Relaxed surfaces of SrAs2O6 (P63/mcm)

Miller indices refer to the conventional cell with roughly a = 4.9 Å, c = 10.9 Å. A slab's termination, or an adsorbate's site, needn't be the most stable one. Unless it was free, the lattice is the bulk crystal's, which may come from another functional.

A (10-12) slab (16 As, 48 O and 8 Sr atoms), relaxed in r2SCAN:
72
Lattice="4.8678 0 0 0 13.7991 0 0 0 27.4814" pbc="T T F"
O 0.357 2.56 7.688
O 2.077 9.459 7.688
O 1.512 0.13 7.796
O 0.922 7.03 7.796
As 0.088 1.09 8.444
O 3.308 6.425 8.408
As 2.346 7.989 8.444
O 3.993 13.325 8.408
Sr 2.382 3.931 8.644
Sr 0.052 10.83 8.644
O 3.357 1.672 9.181
O 3.945 8.572 9.181
As 2.477 0.082 9.307
As 4.825 6.982 9.307
O 0.512 5.254 9.718
O 1.922 12.154 9.718
O 0.978 1.008 9.967
O 1.456 7.907 9.967
O 3.299 4.247 11
O 4.214 6.835 11.029
O 4.003 11.146 11
O 3.087 13.735 11.029
As 4.814 5.179 11.475
As 2.488 12.078 11.475
O 0.878 3.631 11.815
O 1.555 10.53 11.815
Sr 4.84 1.294 12.189
Sr 2.462 8.194 12.189
O 1.443 5.877 12.301
O 0.991 12.777 12.301
As 2.388 4.33 12.601
As 0.046 11.23 12.601
O 2.993 2.674 13.107
O 3.887 5.279 13.056
O 4.308 9.573 13.107
O 3.414 12.179 13.056
O 0.98 1.713 14.426
O 1.874 4.318 14.374
O 1.453 8.612 14.426
O 0.559 11.218 14.374
As 2.48 2.662 14.881
As 4.822 9.562 14.881
O 3.425 1.115 15.181
O 3.877 8.014 15.181
Sr 0.028 5.698 15.292
Sr 2.406 12.597 15.292
O 3.989 3.361 15.666
O 3.312 10.261 15.666
As 0.054 1.813 16.006
As 2.38 8.713 16.006
O 0.653 0.157 16.452
O 1.569 2.745 16.482
O 1.781 7.056 16.452
O 0.865 9.645 16.482
O 3.89 5.984 17.514
O 3.412 12.884 17.514
O 4.356 1.738 17.763
O 2.946 8.637 17.763
As 0.043 0.01 18.174
As 2.391 6.91 18.174
O 1.511 5.32 18.3
O 0.923 12.219 18.3
Sr 2.486 3.061 18.838
Sr 4.816 9.961 18.838
As 4.78 5.902 19.038
As 2.522 12.802 19.038
O 1.559 0.567 19.074
O 0.875 7.466 19.074
O 3.356 6.862 19.686
O 3.946 13.761 19.686
O 4.511 4.432 19.793
O 2.791 11.332 19.793

A (11-24) slab (24 As, 72 O and 12 Sr atoms), relaxed in r2SCAN:
108
Lattice="8.4313 0 0 0 14.6326 0 0 0 26.7186" pbc="T T F"
O 0 2.296 7.92
O 0 9.196 8.307
O 1.888 4.107 8.49
O 6.543 4.107 8.49
O 2.309 11.316 8.615
O 6.122 11.316 8.615
O 2.454 8.548 8.837
O 5.978 8.548 8.837
Sr 0 5.834 8.9
Sr 0 13.435 8.998
As 1.356 2.634 9.09
As 7.075 2.634 9.09
As 1.4 10.021 9.132
As 7.031 10.021 9.132
O 1.622 0.84 9.233
O 6.81 0.84 9.233
O 4.216 0.478 9.526
O 0 11.079 9.744
O 0 3.021 10.223
O 4.216 7.007 10.221
Sr 4.216 11.842 10.33
O 2.646 2.615 10.392
O 5.786 2.615 10.392
Sr 4.216 4.551 10.475
O 1.602 6.729 10.577
O 6.83 6.729 10.577
As 2.812 8.132 10.565
As 5.62 8.132 10.565
As 2.841 0.822 10.661
As 5.591 0.822 10.661
O 1.666 9.561 10.825
O 6.765 9.561 10.825
O 4.216 9.288 10.868
O 2.541 13.687 11.012
O 5.89 13.687 11.012
O 0 13.536 11.375
O 4.216 1.108 11.813
O 1.627 0.983 12.056
O 6.804 0.983 12.056
O 0 5.339 12.161
As 1.407 6.5 12.425
As 7.025 6.5 12.425
O 2.639 7.835 12.379
O 5.792 7.835 12.379
O 2.62 5.126 12.46
O 5.812 5.126 12.46
Sr 0 10.207 12.495
As 1.399 13.87 12.493
As 7.032 13.87 12.493
O 0 7.663 12.644
Sr 0 2.803 12.679
O 1.58 12.097 12.89
O 6.851 12.097 12.89
O 4.216 11.831 13.082
O 0 14.253 13.637
O 2.635 13.987 13.828
O 5.796 13.987 13.828
Sr 4.216 8.649 14.04
O 4.216 3.788 14.075
Sr 4.216 1.245 14.224
As 2.816 12.214 14.226
As 5.615 12.214 14.226
O 1.576 3.616 14.34
O 6.855 3.616 14.34
As 2.809 4.952 14.294
As 5.622 4.952 14.294
O 1.596 6.326 14.259
O 6.835 6.326 14.259
O 4.216 6.113 14.558
O 2.589 10.469 14.662
O 5.843 10.469 14.662
O 0 10.344 14.905
O 4.216 12.548 15.344
O 1.675 12.398 15.706
O 6.757 12.398 15.706
O 2.55 1.891 15.893
O 5.882 1.891 15.893
O 0 2.163 15.851
O 2.614 4.723 16.142
O 5.817 4.723 16.142
As 1.375 10.63 16.058
As 7.056 10.63 16.058
As 1.404 3.32 16.154
As 7.027 3.32 16.154
Sr 0 6.901 16.244
O 1.57 8.837 16.326
O 6.861 8.837 16.326
Sr 0 14.242 16.388
O 0 4.445 16.498
O 4.216 8.43 16.495
O 4.216 0.373 16.975
O 0 10.974 17.193
O 2.594 10.612 17.486
O 5.837 10.612 17.486
As 2.815 1.431 17.587
As 5.616 1.431 17.587
As 2.86 8.817 17.628
As 5.572 8.817 17.628
Sr 4.216 12.65 17.721
Sr 4.216 5.618 17.818
O 1.762 2.903 17.881
O 6.669 2.903 17.881
O 1.907 0.136 18.104
O 6.525 0.136 18.104
O 2.328 7.345 18.229
O 6.104 7.345 18.229
O 4.216 2.255 18.411
O 4.216 9.156 18.799

A (20-23) slab (24 As, 72 O and 12 Sr atoms), relaxed in r2SCAN:
108
Lattice="4.8678 0 0 2.4339 25.244 0 0 0 27.1303" pbc="T T F"
O 3.572 4.563 7.659
O 2.048 0.819 7.796
O 3.278 23.688 8.281
Sr 4.648 2.274 8.421
O 1.352 6.366 8.543
O 2.732 19.349 8.65
As 2.465 5.176 8.708
As 4.707 24.72 8.777
O 5.672 23.174 8.982
O 3.903 16.955 9.062
O 3.865 0.158 9.45
O 1.765 3.681 9.427
O 4.674 12.589 9.421
Sr 4.728 20.806 9.545
As 2.476 17.985 9.582
O 6.381 16.434 9.741
O 3.493 10.173 9.753
As 2.324 23.851 9.802
Sr 2.478 14.023 10.231
O 3.149 5.485 10.341
As 4.919 11.185 10.301
O 5.756 18.651 10.281
O 3.817 24.872 10.292
O 1.019 9.624 10.435
O 2.872 22.226 10.47
As 4.861 17.086 10.575
O 3.973 2.945 10.758
Sr 5.154 7.185 10.883
O 1.641 11.825 11.016
As 2.471 3.924 11.132
O 3.374 18.114 11.098
O 4.304 15.441 11.191
As 2.539 10.255 11.274
O 6.6 23.983 11.537
O 1.55 2.47 11.717
O 0.991 4.788 11.777
O 4.025 11.253 11.819
O 3.099 8.577 11.862
O 5.654 21.459 11.889
As 2.304 22.417 12.247
As 4.907 3.28 12.328
O 5.454 17.157 12.306
Sr 2.43 0.204 12.408
O 3.415 4.277 12.63
O 1.517 14.615 12.585
O 3.233 20.943 12.776
O 1.944 10.298 13.011
As 4.867 15.576 12.965
O 3.805 23.228 12.954
O 4.307 1.705 13.061
Sr 2.255 18.663 13.206
O 1.055 7.73 13.307
O 3.941 14.09 13.46
As 4.741 21.751 13.479
As 2.56 8.723 13.651
O 3.361 16.384 13.671
O 6.247 22.744 13.823
Sr 5.047 11.811 13.925
O 0.561 3.525 14.069
O 5.357 20.176 14.12
O 3.497 7.246 14.177
As 2.435 14.898 14.166
O 4.069 9.531 14.354
O 1.452 0.953 14.5
O 5.785 15.859 14.545
Sr 2.438 5.026 14.723
As 4.828 1.95 14.802
O 1.848 13.317 14.825
As 4.998 8.057 14.883
O 1.647 9.015 15.242
O 3.277 19.221 15.311
O 4.203 21.897 15.269
O 3.877 0.442 15.353
O 3.318 2.76 15.413
O 0.702 6.491 15.594
O 2.998 15.033 15.94
As 4.763 20.219 15.857
As 2.397 1.306 15.998
O 3.928 12.36 16.033
O 5.661 18.649 16.114
Sr 7.016 23.289 16.247
O 0.894 2.285 16.372
As 2.441 13.388 16.555
O 4.43 8.248 16.661
O 6.282 20.85 16.695
O 3.484 5.602 16.839
O 1.546 11.823 16.85
As 2.383 19.289 16.83
O 4.152 24.99 16.789
Sr 4.823 16.451 16.9
As 4.978 6.623 17.328
O 5.789 14.04 17.389
O 3.809 20.301 17.377
As 4.826 12.489 17.549
Sr 2.574 9.668 17.586
O 3.103 1.549 17.703
O 1.002 5.072 17.681
O 2.628 17.885 17.709
O 1.63 7.3 18.148
O 3.399 13.519 18.068
As 2.403 0.054 18.423
As 2.594 5.754 18.353
O 4.57 11.125 18.481
O 5.949 24.108 18.587
Sr 5.087 2.956 18.71
O 4.024 6.786 18.849
O 2.82 4.411 19.334
O 1.296 0.667 19.471

A (10-13) slab (16 As, 48 O and 8 Sr atoms), relaxed in r2SCAN:
72
Lattice="4.8678 0 0 2.4339 16.7115 0 0 0 25.8839" pbc="T T F"
O 4.157 12.598 7.318
O 4.021 1.796 7.794
O 5.47 9.952 8.024
O 2.831 4.17 8.167
O 1.624 1.054 8.295
As 5.07 11.634 8.296
Sr 5.133 14.863 8.332
As 2.582 2.581 8.621
O 6.315 12.643 8.806
O 3.399 8.481 9.009
As 4.975 1.445 9.258
O 6.827 16.365 9.323
Sr 4.864 5.311 9.416
O 0.993 3.009 9.497
O 5.817 7.688 9.619
As 4.872 9.257 9.685
O 4.282 11.082 9.777
O 3.474 2.209 10.102
O 3.965 15.099 10.419
As 2.462 8.177 10.552
O 1.505 9.762 10.621
O 3.014 6.422 10.719
O 0.686 0.946 10.932
Sr 2.394 12.057 10.989
O 6.386 14.418 11.066
As 2.468 15.991 11.052
O 3.952 8.994 11.262
O 0.922 5.227 11.832
As 4.897 14.945 12.006
O 5.828 16.528 11.97
O 4.299 13.21 12.171
Sr 2.387 2.173 12.334
O 1.87 7.794 12.273
O 3.363 4.485 12.504
As 2.434 6.067 12.455
O 3.389 15.761 12.617
O 6.347 12.041 13.267
As 4.868 5.024 13.429
O 3.939 6.605 13.38
Sr 4.915 8.917 13.55
O 0.564 3.296 13.611
O 5.437 14.592 13.713
O 3.908 11.274 13.914
As 4.839 12.857 13.878
O 1.511 5.863 14.052
O 3.349 2.097 14.622
As 2.4 11.812 14.831
O 3.35 13.385 14.817
Sr 2.474 15.745 14.895
O 1.748 10.145 14.952
O 4.288 4.669 15.165
O 0.929 1.329 15.263
As 4.84 2.914 15.332
O 5.771 12.704 15.465
O 3.828 8.882 15.782
O 3.02 0.009 16.107
As 2.43 1.833 16.199
O 1.485 3.403 16.265
O 1.441 8.082 16.387
Sr 2.438 5.78 16.468
As 2.327 9.646 16.626
O 2.908 11.437 16.561
O 3.903 2.61 16.875
O 3.421 15.159 17.078
As 4.72 8.51 17.263
O 5.678 10.037 17.589
Sr 4.603 12.939 17.552
As 4.666 16.168 17.588
O 4.47 6.921 17.717
O 1.832 1.138 17.859
O 3.281 9.295 18.089
O 5.578 15.204 18.566
